Relaxed structures from a DFT study of O3 adsorbed on dried amorphous SiO2, with strained, exposed Si and 1.4 free OH per nm²

They can include metastable forms and reference structures, such as a clean host or a free molecule. Learned potentials proposed many of the starting structures, and made any amorphous part.

A slab (H8O61Si29), relaxed in r2SCAN+rVV10 with the first 34 atoms held:
98
Lattice="12.0481 0 0 -0.1842 12.0409 0 0 0 27" pbc="T T F"
H 6.495 8.504 5
H 1.397 2.37 5.221
H 5.891 4.253 5.189
H 11.44 11.547 5.236
O 0.269 11.591 5.618
O 0.771 2.226 5.933
O 8.161 3.645 6.092
H 10.633 4.226 6.212
Si 6.606 3.958 6.436
Si 6.571 8.685 6.449
Si 0.771 0.764 6.654
O 7.192 10.182 6.744
H 2.94 4.14 6.884
Si 9.444 3.98 7.027
O 5.941 2.668 7.147
O 7.549 7.546 7.092
O 5.076 8.57 7.086
O 2.237 0.405 7.21
O 6.488 5.182 7.481
O 9.145 0.083 7.704
O 11.695 0.874 7.784
O 9.067 5.368 7.81
O 3.884 10.753 7.875
O 9.703 2.679 7.951
Si 7.654 6.183 7.968
Si 7.948 10.878 8
Si 3.326 0.06 8.346
Si 10.2 1.178 8.301
Si 4.285 9.267 8.312
O 8.806 9.659 8.647
O 2.967 8.441 8.835
O 6.863 11.426 9.101
O 5.329 9.28 9.562
O 2.308 11.819 9.685
Si 2.983 4.283 8.363
O 3.063 5.876 8.535
Si 5.35 2.5 8.63
O 4.488 1.139 8.656
O 4.345 3.691 9.013
O 1.753 3.617 9.215
O 7.385 6.416 9.546
O 6.652 2.629 9.577
Si 2.868 7.04 9.61
O 10.421 1.047 9.877
O 1.42 6.795 10.3
Si 9.155 9.521 10.252
O 10.622 10.094 10.597
O 9.194 3.206 10.675
O 4.111 7.12 10.662
Si 7.102 11.618 10.686
Si 7.715 2.537 10.766
Si 1.374 3.29 10.773
O 9.026 7.999 10.775
O 8.077 0.964 10.941
O 11.821 3.085 10.898
Si 10.469 2.215 10.992
Si 7.738 7.031 10.998
Si 5.05 8.425 10.956
O 8.053 10.382 11.084
Si 2.048 0.279 11.168
O 2.117 1.916 11.247
O 6.469 7.908 11.518
O 0.335 11.881 11.477
O 1.772 4.601 11.684
O 5.83 11.828 11.674
Si 1.212 6.142 11.775
Si 11.375 10.684 11.914
O 4.301 9.371 12.02
O 7.039 3.091 12.1
O 8.057 5.918 12.124
O 11.738 6.103 12.345
O 2.839 11.627 12.267
O 10.336 1.448 12.395
O 0.281 9.495 12.472
O 1.96 7.252 12.724
Si 3.613 10.421 13.039
O 10.217 11.163 12.981
Si 6.277 0.043 13.301
Si 9.381 0.454 13.357
Si 1.214 8.548 13.403
O 7.704 11.688 13.45
Si 7.4 2.734 13.642
Si 8.21 5.733 13.743
O 6.205 1.584 13.911
Si 11.381 6.354 13.935
O 2.465 9.542 13.877
O 4.857 11.146 13.89
O 8.75 1.914 14.012
O 9.771 6.135 14.092
O 7.699 4.239 14.232
O 0.063 7.792 14.344
H 7.354 7.671 14.46
O 7.232 6.726 14.565
O 11.833 0.779 14.816
O 0.075 5.269 14.889
H 11.702 4.412 14.975
O 9.799 0.058 15.17
O 11.034 0.277 15.616

A slab (H8O61Si29), relaxed in r2SCAN+rVV10 with the first 34 atoms held:
98
Lattice="12.0481 0 0 -0.1842 12.0409 0 0 0 27" pbc="T T F"
H 6.495 8.504 5
H 1.397 2.37 5.221
H 5.891 4.253 5.189
H 11.44 11.547 5.236
O 0.269 11.591 5.618
O 0.771 2.226 5.933
O 8.161 3.645 6.092
H 10.633 4.226 6.212
Si 6.606 3.958 6.436
Si 6.571 8.685 6.449
Si 0.771 0.764 6.654
O 7.192 10.182 6.744
H 2.94 4.14 6.884
Si 9.444 3.98 7.027
O 5.941 2.668 7.147
O 7.549 7.546 7.092
O 5.076 8.57 7.086
O 2.237 0.405 7.21
O 6.488 5.182 7.481
O 9.145 0.083 7.704
O 11.695 0.874 7.784
O 9.067 5.368 7.81
O 3.884 10.753 7.875
O 9.703 2.679 7.951
Si 7.654 6.183 7.968
Si 7.948 10.878 8
Si 3.326 0.06 8.346
Si 10.2 1.178 8.301
Si 4.285 9.267 8.312
O 8.806 9.659 8.647
O 2.967 8.441 8.835
O 6.863 11.426 9.101
O 5.329 9.28 9.562
O 2.308 11.819 9.685
Si 2.98 4.282 8.366
O 3.064 5.874 8.539
Si 5.348 2.5 8.627
O 4.489 1.138 8.657
O 4.342 3.688 9.016
O 1.748 3.617 9.218
O 7.384 6.418 9.546
O 6.664 2.632 9.555
Si 2.869 7.04 9.613
O 10.414 1.049 9.883
Si 9.171 9.521 10.246
O 1.423 6.796 10.303
O 10.649 10.074 10.561
O 9.196 3.207 10.699
O 4.113 7.122 10.664
Si 7.115 11.618 10.685
Si 7.713 2.543 10.754
Si 1.373 3.287 10.777
O 9.029 8.001 10.774
O 8.071 0.974 10.943
O 11.821 3.073 10.913
Si 10.467 2.207 11.009
Si 7.739 7.039 10.994
Si 5.051 8.429 10.957
O 8.079 10.393 11.081
Si 2.05 0.278 11.169
O 2.122 1.915 11.247
O 6.472 7.916 11.517
O 0.336 11.88 11.467
O 1.77 4.599 11.685
O 5.848 11.812 11.682
Si 1.212 6.141 11.777
Si 11.385 10.667 11.888
O 4.305 9.375 12.022
O 7.001 3.117 12.064
O 8.055 5.923 12.119
O 11.735 6.104 12.339
O 2.846 11.63 12.266
O 10.339 1.442 12.426
O 0.303 9.481 12.435
O 1.964 7.244 12.731
O 10.219 11.132 12.934
Si 3.615 10.423 13.042
Si 6.289 0.037 13.304
Si 9.424 0.402 13.394
Si 1.217 8.549 13.396
O 7.714 11.695 13.485
Si 7.356 2.767 13.601
Si 8.207 5.749 13.736
O 6.204 1.591 13.895
O 8.742 1.96 13.941
Si 11.38 6.362 13.929
O 2.468 9.542 13.875
O 4.862 11.15 13.894
O 9.768 6.134 14.088
O 7.668 4.256 14.214
O 0.056 7.802 14.333
H 7.387 7.689 14.487
O 7.235 6.745 14.56
H 11.741 4.408 14.945
O 0.081 5.283 14.884
O 10.189 0.194 15.013
O 8.405 1.101 15.955
O 9.611 0.912 16.078

A slab (H8O61Si29), relaxed in r2SCAN+rVV10 with the first 34 atoms held:
98
Lattice="12.0481 0 0 -0.1842 12.0409 0 0 0 27" pbc="T T F"
H 6.495 8.504 5
H 1.397 2.37 5.221
H 5.891 4.253 5.189
H 11.44 11.547 5.236
O 0.269 11.591 5.618
O 0.771 2.226 5.933
O 8.161 3.645 6.092
H 10.633 4.226 6.212
Si 6.606 3.958 6.436
Si 6.571 8.685 6.449
Si 0.771 0.764 6.654
O 7.192 10.182 6.744
H 2.94 4.14 6.884
Si 9.444 3.98 7.027
O 5.941 2.668 7.147
O 7.549 7.546 7.092
O 5.076 8.57 7.086
O 2.237 0.405 7.21
O 6.488 5.182 7.481
O 9.145 0.083 7.704
O 11.695 0.874 7.784
O 9.067 5.368 7.81
O 3.884 10.753 7.875
O 9.703 2.679 7.951
Si 7.654 6.183 7.968
Si 7.948 10.878 8
Si 3.326 0.06 8.346
Si 10.2 1.178 8.301
Si 4.285 9.267 8.312
O 8.806 9.659 8.647
O 2.967 8.441 8.835
O 6.863 11.426 9.101
O 5.329 9.28 9.562
O 2.308 11.819 9.685
Si 2.981 4.282 8.366
O 3.066 5.874 8.539
Si 5.348 2.499 8.626
O 4.49 1.137 8.656
O 4.342 3.687 9.017
O 1.748 3.617 9.218
O 6.67 2.63 9.544
O 7.386 6.417 9.546
Si 2.871 7.041 9.613
O 10.415 1.052 9.885
Si 9.176 9.52 10.243
O 1.426 6.793 10.305
O 10.661 10.066 10.547
O 9.196 3.207 10.711
O 4.115 7.123 10.664
Si 7.12 11.617 10.685
Si 7.709 2.543 10.751
Si 1.378 3.288 10.779
O 9.032 8.001 10.772
O 8.072 0.977 10.943
O 11.824 3.071 10.918
Si 10.468 2.212 11.008
Si 7.741 7.04 10.994
Si 5.053 8.43 10.958
O 8.089 10.396 11.079
Si 2.053 0.279 11.169
O 2.126 1.916 11.246
O 6.475 7.918 11.515
O 0.336 11.885 11.462
O 1.777 4.597 11.686
O 5.855 11.807 11.686
Si 1.219 6.14 11.78
Si 11.393 10.662 11.875
O 6.984 3.125 12.05
O 4.307 9.377 12.022
O 8.06 5.926 12.12
O 11.743 6.098 12.345
O 2.846 11.629 12.266
O 10.343 1.443 12.438
O 0.315 9.482 12.425
O 1.97 7.244 12.732
O 10.218 11.129 12.907
Si 3.618 10.424 13.044
Si 6.298 0.029 13.31
Si 9.43 0.379 13.429
Si 1.223 8.55 13.394
O 7.715 11.68 13.501
Si 7.356 2.77 13.581
Si 8.215 5.748 13.737
O 6.218 1.591 13.892
O 8.749 1.955 13.885
Si 11.388 6.362 13.933
O 2.472 9.543 13.875
O 4.863 11.152 13.896
O 9.777 6.132 14.089
O 7.678 4.25 14.203
O 0.059 7.807 14.328
H 7.427 7.679 14.544
O 7.245 6.738 14.567
O 0.091 5.292 14.896
O 10.19 0.188 14.994
H 11.747 4.422 14.982
O 8.403 1.106 16.049
O 9.613 0.906 16.123
